Relaxed structures from a DFT study of a Si dangling bond (backed by two Si and one O) near the interface of SiO2 on Si0.75Ge0.25(001) strained to Si

They can include metastable forms and reference structures, such as a clean host or a free molecule. Learned potentials proposed many of the starting structures, and made any amorphous part.

A reaction's end (Ge20H8O69Si113), relaxed in r2SCAN:
210
Lattice="10.8886 0 0 0 10.8886 0 0.5327 0.1803 30.2467" pbc="T T T"
O 2.858 8.226 0.147
O 8.37 2.755 0.242
Si 4.444 4.154 0.623
Si 1.687 7.138 0.562
Si 7.288 1.603 0.742
Si 3.98 9.333 0.65
Si 1.345 1.193 0.769
Si 7.489 7.37 0.791
Si 9.171 9.106 0.769
Si 9.443 3.852 0.871
Si 2.832 5.436 1.822
Si 5.7 2.78 2.043
Si 8.305 5.526 2.049
Si 0.121 8.191 1.976
Si 5.615 8.208 1.95
Si 0.091 2.624 2.131
Si 2.841 10.852 2.054
Si 8.311 10.873 2.083
Si 4.231 1.407 3.325
Si 1.529 4.081 3.302
Si 4.217 6.785 3.259
Si 6.983 4.143 3.439
Si 9.722 6.811 3.402
Si 1.476 9.505 3.401
Si 6.878 9.57 3.408
Si 9.644 1.306 3.494
Si 2.893 2.769 4.707
Si 2.887 8.146 4.691
Si 8.317 8.204 4.719
Ge 5.526 0.029 4.793
Si 8.329 2.754 4.785
Ge 0.165 5.404 4.766
Ge 5.524 5.453 4.763
Ge 0.128 10.833 4.84
Ge 1.534 1.401 6.146
Ge 6.957 6.848 6.144
Si 4.172 9.502 6.147
Ge 6.95 1.407 6.184
Si 4.194 4.079 6.173
Si 9.678 4.059 6.183
Ge 1.552 6.815 6.157
Si 9.622 9.491 6.202
Si 8.315 5.434 7.52
Si 5.558 8.196 7.535
Si 11.017 8.156 7.536
Si 2.856 10.877 7.532
Si 0.14 2.724 7.561
Si 5.563 2.758 7.553
Si 2.877 5.435 7.568
Si 8.302 10.887 7.562
Si 4.196 1.382 8.874
Si 9.65 1.372 8.925
Si 1.519 4.062 8.911
Si 6.961 4.087 8.903
Si 4.217 6.831 8.918
Si 9.66 6.794 8.885
Si 1.49 9.517 8.891
Si 6.925 9.534 8.906
Si 8.303 8.161 10.228
Si 2.891 2.733 10.28
Si 8.309 2.749 10.297
Ge 5.584 5.438 10.298
Ge 11.007 5.403 10.278
Si 2.859 8.201 10.28
Ge 5.53 10.91 10.276
Ge 11.005 10.858 10.302
Ge 1.541 1.368 11.689
Ge 6.898 1.417 11.706
Si 4.227 4.067 11.699
Si 9.661 4.064 11.713
Ge 1.52 6.792 11.677
Ge 6.984 6.83 11.706
Si 9.603 9.472 11.651
Si 4.171 9.568 11.69
Si 10.941 8.101 13.012
Si 5.561 8.235 13.004
Si 8.228 10.823 12.991
Si 11.044 2.717 13.055
Si 2.916 5.431 13.072
Si 8.34 5.43 13.107
Si 2.863 10.901 13.144
Si 5.543 2.781 13.167
Si 9.608 1.287 14.257
Si 1.42 9.428 14.32
Si 1.558 4.057 14.413
Si 4.27 6.886 14.376
Si 6.884 9.528 14.434
Si 6.98 4.133 14.511
Si 9.652 6.799 14.507
Si 4.19 1.419 14.566
Si 10.899 10.75 15.591
Si 8.377 2.649 15.71
Si 2.803 8.155 15.704
Ge 11.093 5.409 15.825
Ge 5.771 5.74 15.846
Si 8.276 8.219 15.81
Si 3.03 2.973 15.947
Ge 5.582 10.916 15.911
O 1.079 0.891 16.293
Si 10.081 3.614 16.99
Si 4.209 4.604 17.085
Si 1.814 6.574 17.131
Si 3.954 9.611 17.091
Si 9.422 9.756 17.104
Si 7.3 1.159 17.16
Si 0.817 2.003 17.444
O 2.324 2.622 17.449
Ge 6.939 7.179 17.502
O 3.029 5.606 17.657
O 8.371 10.904 17.659
H 3.026 10.535 17.802
O 5.019 3.978 18.35
H 9.654 3.981 18.353
O 1.105 7.214 18.449
O 9.996 8.968 18.426
O 6.803 2.008 18.463
Si 5.334 8.561 18.604
O 11.214 1.197 18.76
Si 6.32 3.41 19.113
O 7.549 4.476 19.152
O 9.588 6.42 19.199
Si 10.631 7.674 19.179
Si 8.006 6.03 19.384
O 5.927 9.857 19.444
O 4.748 7.533 19.753
Si 10.914 1.237 20.344
O 5.838 3.126 20.614
O 9.32 1.175 20.686
O 11.035 8.141 20.674
O 0.653 2.611 20.886
Si 5.623 10.419 20.938
O 4.635 0.804 20.993
O 7.732 6.336 20.97
O 0.693 10.784 20.978
O 3.242 2.982 21.224
Si 4.546 7.681 21.36
Si 4.699 2.356 21.456
O 1.576 4.978 21.607
Si 10.922 9.448 21.622
O 7.023 10.899 21.557
O 3.02 7.28 21.709
Si 8.579 0.265 21.818
Si 1.766 3.359 21.778
O 4.909 9.213 21.763
O 9.341 9.725 21.866
O 5.503 6.69 22.194
Si 6.998 6.127 22.406
Si 2.311 6.083 22.533
O 6.963 4.569 22.871
O 5.186 2.534 22.991
O 0.771 9.176 23.024
O 8.715 1.006 23.238
O 1.505 2.844 23.285
O 3.452 5.26 23.336
O 1.311 6.691 23.638
O 7.689 6.99 23.592
Si 6.176 3.512 23.827
H 1.94 3.267 24.032
Si 0.653 8.059 24.183
O 10.007 7.751 24.494
Si 8.088 1.236 24.7
O 7.178 2.574 24.675
O 5.302 4.362 24.892
Si 3.9 5.15 24.875
Si 8.567 7.223 24.932
O 7.222 10.814 25.144
O 4.063 6.61 25.533
O 1.373 8.583 25.512
O 2.709 4.281 25.561
O 9.339 1.502 25.682
O 8.695 5.799 25.715
O 7.953 8.366 25.914
O 5.447 8.867 25.929
Si 6.896 9.577 26.149
H 2.809 10.597 26.055
O 0.776 2.701 26.401
Si 4.565 7.69 26.632
Si 2.15 9.429 26.649
Si 10.162 2.241 26.846
Si 2.026 3.615 26.866
O 9.39 3.628 27.233
Si 8.993 5.21 27.196
O 3.273 8.42 27.28
O 3.144 2.686 27.57
O 5.344 4.193 27.631
O 5.44 6.868 27.733
O 6.926 10.204 27.651
O 10.217 6.1 27.816
O 1.095 9.937 27.766
O 1.611 4.807 27.87
O 10.288 1.113 28.021
O 5.386 1.48 27.953
O 7.649 5.399 28.068
Si 4.607 2.869 28.226
Si 6.063 5.487 28.319
Si 6.177 0.279 28.717
Si 0.572 5.663 28.767
Si 11.029 10.758 28.777
H 11.373 2.648 29.089
H 1.196 2.819 29.171
O 1.426 6.867 29.431
O 9.945 9.742 29.434
H 7.762 7.305 29.601
O 5.137 10.269 29.579
O 7.264 1.003 29.666
O 4.476 3.176 29.811
O 10.808 4.785 29.942
O 5.796 5.418 29.925
O 1.001 0.384 30.044
H 2.679 2.25 30.172

A reaction's end (Ge20H8O69Si113), relaxed in r2SCAN:
210
Lattice="10.8886 0 0 0 10.8886 0 0.5327 0.1803 30.2467" pbc="T T T"
O 2.823 8.203 0.132
O 8.331 2.71 0.242
Si 4.418 4.143 0.605
Si 1.666 7.114 0.59
Si 3.947 9.314 0.624
Si 1.277 1.223 0.698
Si 9.134 9.098 0.742
Si 7.256 1.565 0.758
Si 9.445 3.779 0.832
Si 7.455 7.368 0.766
H 3.023 2.393 1.593
H 2.557 2.992 1.568
Si 2.829 5.455 1.851
Si 5.591 8.207 1.942
Si 5.676 2.762 2.04
Si 8.322 5.516 1.973
Si 0.09 8.199 1.959
Si 2.826 10.878 1.992
Si 8.298 10.852 2.092
Si 0.062 2.615 2.163
Si 4.233 1.37 3.34
Si 1.486 4.108 3.33
Si 4.213 6.794 3.271
Si 6.993 4.141 3.392
Si 9.699 6.805 3.378
Si 1.462 9.528 3.36
Si 6.861 9.554 3.41
Si 9.626 1.283 3.508
Si 2.877 2.762 4.696
Ge 5.537 5.445 4.743
Si 2.872 8.168 4.673
Si 8.3 8.188 4.711
Si 8.316 2.754 4.774
Ge 0.132 5.427 4.781
Ge 0.125 10.823 4.841
Ge 5.524 10.898 4.81
Ge 1.525 1.399 6.146
Ge 1.539 6.835 6.149
Ge 6.947 6.838 6.145
Ge 6.943 1.41 6.182
Si 4.19 4.075 6.151
Si 9.658 4.058 6.184
Si 4.157 9.498 6.154
Si 9.613 9.479 6.192
Si 5.551 2.758 7.548
Si 2.873 5.44 7.546
Si 8.302 5.43 7.526
Si 5.547 8.188 7.534
Si 11.006 8.159 7.539
Si 2.846 10.878 7.535
Si 11.017 2.724 7.557
Si 8.298 10.885 7.553
Si 4.189 1.383 8.874
Si 9.643 1.37 8.921
Si 1.514 4.066 8.898
Si 6.948 4.085 8.904
Si 4.207 6.826 8.915
Si 9.653 6.792 8.885
Si 1.48 9.52 8.893
Si 6.918 9.534 8.898
Si 8.297 8.162 10.225
Si 2.884 2.738 10.275
Si 8.301 2.747 10.294
Ge 5.574 5.437 10.299
Ge 11.005 5.403 10.274
Si 2.852 8.2 10.277
Ge 5.526 10.91 10.272
Ge 10.998 10.862 10.304
Ge 1.536 1.372 11.688
Ge 6.892 1.416 11.706
Si 4.219 4.068 11.7
Si 9.657 4.064 11.708
Ge 1.515 6.792 11.676
Ge 6.978 6.832 11.703
Si 9.597 9.473 11.65
Si 4.166 9.567 11.686
Si 10.938 8.103 13.011
Si 5.557 8.237 13.002
Si 8.224 10.824 12.99
Si 11.04 2.72 13.054
Si 2.911 5.433 13.073
Si 8.336 5.431 13.102
Si 2.86 10.904 13.141
Si 5.538 2.782 13.166
Si 9.606 1.289 14.255
Si 1.419 9.43 14.319
Si 1.554 4.059 14.415
Si 4.268 6.888 14.377
Si 6.88 9.529 14.434
Si 6.977 4.135 14.509
Si 9.649 6.801 14.504
Si 4.185 1.42 14.566
Si 10.898 10.752 15.59
Si 8.374 2.652 15.708
Si 2.805 8.16 15.706
Ge 11.091 5.414 15.825
Ge 5.77 5.742 15.846
Si 8.274 8.221 15.808
Si 3.026 2.975 15.95
Ge 5.58 10.919 15.911
O 1.075 0.893 16.296
Si 10.077 3.619 16.987
Si 4.208 4.604 17.086
Si 1.815 6.577 17.13
Si 3.957 9.614 17.099
Si 9.42 9.758 17.102
Si 7.3 1.163 17.159
Si 0.81 2.006 17.444
O 2.318 2.624 17.451
Ge 6.941 7.182 17.502
O 3.028 5.608 17.657
O 8.37 10.906 17.657
H 3.027 10.539 17.806
H 9.65 3.984 18.35
O 5.019 3.98 18.353
O 1.108 7.22 18.448
O 9.996 8.972 18.424
O 6.804 2.012 18.462
Si 5.345 8.57 18.612
O 11.199 1.204 18.759
Si 6.321 3.413 19.114
O 7.55 4.48 19.149
O 9.593 6.424 19.198
Si 10.634 7.679 19.178
Si 8.011 6.033 19.383
O 5.943 9.864 19.454
O 4.764 7.54 19.761
Si 10.92 1.249 20.348
O 5.846 3.13 20.616
O 9.331 1.196 20.716
O 11.042 8.149 20.671
O 0.672 2.624 20.872
Si 5.641 10.426 20.949
O 4.646 0.806 21.001
O 7.742 6.335 20.97
O 0.702 10.794 20.974
O 3.256 2.99 21.24
Si 4.564 7.686 21.368
Si 4.712 2.358 21.464
O 1.585 4.992 21.608
Si 10.934 9.457 21.619
O 7.037 10.915 21.573
O 3.035 7.294 21.714
Si 8.593 0.274 21.841
Si 1.775 3.372 21.776
O 4.934 9.216 21.775
O 9.352 9.733 21.869
O 5.518 6.688 22.199
Si 7.012 6.12 22.407
Si 2.323 6.096 22.534
O 6.983 4.561 22.869
O 5.209 2.529 22.998
O 0.788 9.186 23.018
O 8.738 0.993 23.274
O 1.497 2.857 23.28
O 3.467 5.266 23.325
O 1.332 6.707 23.648
O 7.704 6.975 23.597
Si 6.199 3.508 23.832
H 1.94 3.274 24.027
Si 0.663 8.076 24.183
O 10.014 7.767 24.481
Si 8.093 1.223 24.73
O 7.201 2.575 24.688
O 5.321 4.371 24.884
Si 3.908 5.141 24.864
Si 8.583 7.226 24.932
O 7.2 10.809 25.145
O 2.718 4.247 25.521
O 4.042 6.595 25.541
O 1.359 8.614 25.519
O 8.74 5.816 25.731
O 9.327 1.449 25.751
O 7.95 8.364 25.905
O 5.434 8.851 25.929
Si 6.885 9.564 26.145
H 2.805 10.612 26.093
O 0.769 2.692 26.398
Si 4.546 7.68 26.635
Si 2.137 9.442 26.67
Si 2.047 3.578 26.832
Si 10.163 2.24 26.877
O 9.367 3.618 27.219
Si 8.995 5.202 27.209
O 3.255 8.415 27.285
O 3.167 2.636 27.508
O 5.345 4.179 27.609
O 6.924 10.182 27.649
O 5.42 6.858 27.735
O 1.658 4.773 27.838
O 1.083 9.95 27.794
O 10.221 6.04 27.89
O 5.407 1.47 27.953
O 10.351 1.189 28.105
O 7.638 5.402 28.056
Si 4.609 2.853 28.201
Si 6.051 5.476 28.307
Si 6.164 0.247 28.714
Si 0.598 5.542 28.78
Si 10.995 10.752 28.804
O 9.878 9.73 29.397
O 1.393 6.748 29.503
O 5.1 10.23 29.539
H 7.705 7.326 29.577
O 7.239 0.938 29.696
O 4.434 3.179 29.775
O 10.908 4.482 29.845
H 2.367 2.259 29.89
O 5.787 5.397 29.913
O 0.898 0.3 30.142

A reaction's end (Ge20H8O69Si113), relaxed in r2SCAN:
210
Lattice="10.8886 0 0 0 10.8886 0 0.5327 0.1803 30.2467" pbc="T T T"
O 2.859 8.249 0.138
O 8.355 2.79 0.257
Si 1.691 7.156 0.545
Si 4.439 4.148 0.604
Si 3.982 9.356 0.637
Si 1.32 1.246 0.724
Si 7.286 1.624 0.756
Si 7.475 7.386 0.794
Si 9.166 9.115 0.759
Si 9.41 3.894 0.909
Si 2.83 5.445 1.803
Si 2.831 0.012 2.008
Si 5.688 2.795 2.047
Si 0.116 8.2 1.963
Si 5.604 8.228 1.951
Si 0.076 2.647 2.129
Si 8.27 5.553 2.083
Si 8.313 10.886 2.079
Si 4.207 6.797 3.249
Si 4.219 1.422 3.318
Si 1.523 4.099 3.293
Si 9.716 6.832 3.404
Si 1.473 9.538 3.367
Si 6.875 9.586 3.404
Si 9.637 1.322 3.492
Si 6.957 4.16 3.454
Si 2.884 2.785 4.701
Si 2.876 8.171 4.668
Si 8.311 8.223 4.72
Ge 5.516 0.043 4.785
Si 8.318 2.768 4.784
Ge 0.159 5.419 4.76
Ge 5.502 5.472 4.77
Ge 0.125 10.847 4.829
Ge 1.528 1.413 6.14
Ge 1.545 6.837 6.143
Ge 6.949 6.861 6.141
Si 4.164 9.514 6.136
Ge 6.94 1.42 6.179
Si 4.179 4.092 6.174
Si 9.672 4.072 6.177
Si 9.618 9.507 6.198
Si 5.553 2.77 7.549
Si 8.307 5.445 7.515
Si 5.549 8.208 7.529
Si 11.009 8.168 7.529
Si 2.85 10.887 7.524
Si 11.02 2.735 7.555
Si 2.864 5.453 7.562
Si 8.294 10.9 7.557
Si 4.189 1.391 8.87
Si 9.643 1.382 8.92
Si 1.509 4.074 8.905
Si 6.954 4.096 8.897
Si 4.21 6.841 8.912
Si 9.653 6.804 8.879
Si 1.484 9.527 8.884
Si 6.918 9.544 8.9
Si 8.295 8.169 10.222
Si 2.883 2.743 10.273
Si 8.301 2.756 10.292
Ge 5.576 5.447 10.291
Ge 10.998 5.412 10.274
Si 2.852 8.21 10.274
Ge 5.524 10.918 10.272
Ge 10.997 10.866 10.295
Si 9.597 9.478 11.646
Ge 1.534 1.374 11.682
Ge 6.894 1.421 11.703
Si 4.22 4.073 11.693
Si 9.653 4.07 11.707
Ge 1.513 6.8 11.671
Ge 6.978 6.836 11.7
Si 4.165 9.574 11.684
Si 11.035 2.719 13.048
Si 10.934 8.106 13.009
Si 5.554 8.239 12.997
Si 8.225 10.827 12.99
Si 2.909 5.436 13.064
Si 8.332 5.433 13.1
Si 2.855 10.906 13.137
Si 5.536 2.784 13.16
Si 9.607 1.289 14.259
Si 1.413 9.434 14.317
Si 1.551 4.06 14.402
Si 4.264 6.889 14.37
Si 6.878 9.527 14.43
Si 6.975 4.132 14.505
Si 9.645 6.8 14.501
Si 4.184 1.419 14.558
Si 10.893 10.748 15.598
Si 8.37 2.648 15.708
Si 2.796 8.158 15.698
Ge 11.085 5.406 15.817
Ge 5.766 5.738 15.835
Si 8.265 8.212 15.807
Si 3.023 2.977 15.932
Ge 5.575 10.915 15.905
O 1.069 0.875 16.325
Si 10.074 3.612 16.987
Si 4.202 4.603 17.071
Si 1.806 6.572 17.121
Si 3.951 9.608 17.089
Si 9.411 9.745 17.102
Si 7.294 1.154 17.155
O 2.322 2.631 17.436
Si 0.817 2.01 17.454
Ge 6.932 7.163 17.497
O 3.022 5.604 17.645
O 8.367 10.9 17.655
H 3.027 10.53 17.807
O 5.01 3.971 18.334
H 9.648 3.983 18.348
O 1.092 7.205 18.44
O 9.984 8.959 18.427
O 6.79 1.997 18.459
Si 5.323 8.535 18.594
O 0.358 1.242 18.802
Si 6.303 3.399 19.105
O 7.536 4.461 19.15
O 9.575 6.404 19.189
Si 10.618 7.658 19.172
Si 7.995 6.014 19.387
O 5.934 9.813 19.448
O 4.718 7.503 19.729
Si 10.895 1.205 20.37
O 5.812 3.117 20.602
O 9.29 1.106 20.655
O 11.02 8.107 20.673
Si 5.604 10.372 20.938
O 4.641 0.774 20.97
O 0.589 2.553 21.025
O 7.734 6.308 20.977
O 0.676 10.743 20.979
O 3.225 2.921 21.226
Si 4.508 7.639 21.336
Si 4.698 2.319 21.45
Si 10.913 9.406 21.628
O 7.003 10.826 21.587
O 1.538 4.887 21.703
O 2.991 7.197 21.677
O 4.845 9.179 21.741
Si 8.56 0.214 21.809
Si 1.777 3.276 21.845
O 9.333 9.682 21.888
O 5.493 6.676 22.168
Si 6.98 6.109 22.408
Si 2.312 6.022 22.562
O 6.93 4.555 22.883
O 5.207 2.481 22.977
O 0.775 9.137 23.024
O 8.724 1.003 23.203
O 3.486 5.239 23.345
O 1.8 2.746 23.375
O 7.664 6.97 23.601
O 1.333 6.661 23.667
Si 6.161 3.476 23.831
H 1.007 2.703 23.911
Si 0.652 8.024 24.188
O 10.002 7.703 24.465
Si 8.128 1.24 24.678
O 7.195 2.557 24.666
O 5.271 4.278 24.914
Si 3.924 5.161 24.887
Si 8.563 7.196 24.928
O 7.304 10.809 25.16
O 4.218 6.65 25.44
O 1.342 8.564 25.526
O 9.421 1.549 25.597
O 2.71 4.489 25.702
O 8.692 5.77 25.711
O 7.979 8.346 25.923
O 5.487 8.917 25.966
H 2.814 10.556 26.047
Si 6.955 9.583 26.17
O 0.807 2.737 26.373
Si 4.625 7.692 26.606
Si 2.165 9.386 26.648
Si 10.202 2.241 26.821
Si 2.059 3.641 26.891
O 9.399 3.601 27.236
Si 9.016 5.189 27.192
O 3.295 8.365 27.242
O 3.188 2.67 27.517
O 5.393 4.18 27.63
O 5.482 6.859 27.716
O 7.002 10.217 27.669
O 10.268 6.067 27.77
O 1.14 9.89 27.797
O 10.32 1.06 27.938
O 5.419 1.47 27.938
O 1.606 4.687 28.036
O 7.69 5.396 28.088
Si 4.637 2.859 28.205
Si 6.096 5.481 28.316
Si 6.212 0.282 28.716
Si 0.574 5.665 28.799
Si 11.045 10.733 28.758
H 11.071 2.589 29.232
H 0.845 2.91 29.22
O 1.444 6.889 29.404
O 9.945 9.736 29.419
H 7.756 7.304 29.606
O 5.167 10.261 29.561
O 7.274 1.022 29.676
O 4.481 3.162 29.793
O 5.803 5.414 29.919
O 0.98 0.401 30.031
O 10.742 4.91 30.015
H 2.573 2.336 30.083

A reaction's end (Ge20H8O69Si113), relaxed in r2SCAN:
210
Lattice="10.8886 0 0 0 10.8886 0 0.5327 0.1803 30.2467" pbc="T T T"
O 2.804 8.194 0.136
O 8.301 2.699 0.26
Si 1.645 7.1 0.585
Si 3.936 9.301 0.619
Si 1.298 1.192 0.712
Si 4.441 4.114 0.659
Si 9.131 9.098 0.719
Si 7.226 1.556 0.771
Si 9.406 3.791 0.813
Si 7.454 7.361 0.753
Si 2.85 5.443 1.863
Si 5.59 8.202 1.932
Si 8.31 5.517 1.987
Si 0.084 8.201 1.953
Si 2.836 10.882 1.997
Si 0.085 2.634 2.105
Si 5.691 2.762 2.083
Si 8.295 10.842 2.077
Si 4.209 1.396 3.332
Si 1.517 4.081 3.301
Si 4.22 6.795 3.275
Si 6.999 4.151 3.42
Si 9.7 6.806 3.373
Si 1.464 9.528 3.355
Si 6.858 9.553 3.399
Si 9.641 1.299 3.464
Si 2.873 2.762 4.706
Ge 0.149 5.41 4.749
Si 2.874 8.17 4.669
Si 8.298 8.189 4.706
Si 8.335 2.753 4.765
Ge 5.536 5.453 4.756
Ge 0.122 10.834 4.82
Ge 5.515 10.908 4.786
Ge 1.52 1.395 6.145
Ge 1.542 6.826 6.132
Ge 6.952 6.843 6.149
Si 4.161 9.504 6.144
Ge 6.947 1.408 6.162
Si 4.191 4.077 6.155
Si 9.674 4.059 6.173
Si 9.614 9.486 6.178
Si 5.56 2.756 7.538
Si 2.872 5.441 7.544
Si 8.313 5.429 7.517
Si 5.548 8.195 7.53
Si 11.009 8.158 7.52
Si 2.849 10.878 7.529
Si 8.298 10.885 7.542
Si 0.132 2.725 7.556
Si 4.195 1.384 8.865
Si 9.642 1.369 8.913
Si 1.518 4.067 8.896
Si 6.955 4.083 8.894
Si 4.209 6.829 8.909
Si 9.658 6.794 8.875
Si 1.482 9.515 8.882
Si 6.921 9.536 8.893
Si 8.301 8.162 10.216
Si 2.89 2.738 10.268
Si 8.303 2.745 10.289
Ge 5.578 5.437 10.287
Ge 11.007 5.406 10.269
Si 2.853 8.2 10.272
Ge 5.529 10.911 10.268
Ge 11 10.859 10.292
Si 9.601 9.472 11.643
Ge 1.54 1.369 11.675
Ge 6.896 1.416 11.702
Si 4.224 4.068 11.692
Si 9.659 4.064 11.7
Ge 1.516 6.793 11.673
Ge 6.982 6.83 11.693
Si 4.168 9.567 11.679
Si 11.044 2.717 13.043
Si 10.939 8.104 13.009
Si 5.56 8.235 12.993
Si 8.23 10.823 12.986
Si 2.914 5.432 13.066
Si 8.338 5.43 13.094
Si 2.862 10.903 13.132
Si 5.54 2.782 13.16
Si 9.615 1.287 14.25
Si 1.422 9.432 14.316
Si 1.557 4.056 14.405
Si 4.271 6.887 14.369
Si 6.883 9.526 14.425
Si 6.98 4.133 14.502
Si 9.648 6.798 14.499
Si 4.186 1.419 14.558
Si 10.898 10.748 15.592
Si 8.379 2.65 15.698
Si 2.811 8.161 15.699
Ge 11.093 5.408 15.816
Ge 5.77 5.738 15.839
Si 8.267 8.213 15.804
Si 3.025 2.971 15.942
Ge 5.584 10.918 15.9
O 1.068 0.875 16.328
Si 10.078 3.615 16.983
Si 7.303 1.161 17.147
Si 4.208 4.599 17.078
Si 1.818 6.574 17.116
Si 3.961 9.62 17.091
Si 9.415 9.749 17.094
O 2.319 2.626 17.444
Si 0.812 2.007 17.458
Ge 6.929 7.179 17.499
O 3.028 5.603 17.645
O 8.371 10.903 17.65
H 3.03 10.547 17.792
O 5.016 3.976 18.346
H 9.642 3.984 18.341
O 6.806 2.011 18.449
O 1.108 7.217 18.432
O 9.995 8.967 18.419
Si 5.33 8.565 18.611
O 0.33 1.238 18.799
Si 6.318 3.407 19.106
O 7.544 4.477 19.149
O 9.592 6.411 19.166
Si 10.632 7.667 19.162
Si 8.009 6.031 19.369
O 5.94 9.837 19.476
O 4.711 7.531 19.736
Si 10.908 1.219 20.379
O 5.845 3.111 20.605
O 9.311 1.137 20.717
O 11.035 8.115 20.662
O 4.661 0.785 21.032
O 0.631 2.576 20.987
O 7.757 6.351 20.955
Si 5.627 10.385 20.976
O 0.692 10.753 20.979
O 3.258 2.952 21.226
Si 4.52 7.647 21.347
Si 4.725 2.343 21.473
Si 10.932 9.411 21.622
O 7.028 10.842 21.622
O 1.547 4.897 21.748
O 3.003 7.211 21.7
Si 1.803 3.284 21.844
O 4.878 9.179 21.771
Si 8.587 0.219 21.855
O 9.353 9.682 21.887
O 5.508 6.661 22.148
Si 7.009 6.131 22.384
Si 2.333 6.036 22.593
O 7.009 4.572 22.848
O 5.233 2.544 22.997
O 0.795 9.134 23.016
O 8.767 0.957 23.278
O 1.821 2.693 23.348
O 3.523 5.255 23.349
O 7.668 7.011 23.577
O 1.367 6.679 23.712
Si 6.229 3.524 23.822
H 1.075 2.752 23.947
Si 0.657 8.044 24.199
O 10.005 7.718 24.462
Si 8.105 1.22 24.724
O 7.248 2.587 24.657
O 5.388 4.384 24.901
Si 3.96 5.134 24.888
Si 8.552 7.236 24.913
O 7.189 10.827 25.145
O 4.099 6.613 25.524
O 1.308 8.622 25.542
O 2.812 4.275 25.609
O 8.659 5.819 25.709
O 9.337 1.449 25.751
O 7.955 8.394 25.891
O 5.436 8.868 25.968
H 2.802 10.598 26.071
Si 6.884 9.585 26.154
O 0.764 2.706 26.302
Si 4.546 7.683 26.647
Si 2.127 9.442 26.669
Si 2.012 3.619 26.822
Si 10.175 2.267 26.86
O 9.388 3.654 27.185
Si 8.938 5.222 27.189
O 3.236 8.404 27.276
O 6.925 10.226 27.65
O 3.043 2.691 27.657
O 5.239 4.173 27.666
O 1.476 4.834 27.727
O 5.39 6.855 27.771
O 1.096 9.977 27.802
O 10.11 6.139 27.869
O 5.306 1.454 27.952
O 7.574 5.344 28.037
O 10.394 1.237 28.104
Si 4.531 2.839 28.274
Si 5.998 5.457 28.33
Si 6.118 0.26 28.71
Si 11.376 5.601 28.739
Si 11.001 10.777 28.804
O 9.867 9.759 29.378
O 1.34 6.748 29.504
O 5.083 10.202 29.525
H 7.702 7.293 29.568
O 7.167 0.98 29.698
O 10.733 4.539 29.764
H 2.452 2.148 29.891
O 4.481 3.095 29.878
O 5.769 5.377 29.941
H 2.181 3.939 29.954
O 0.885 0.292 30.165
H 2.415 4.609 30.165
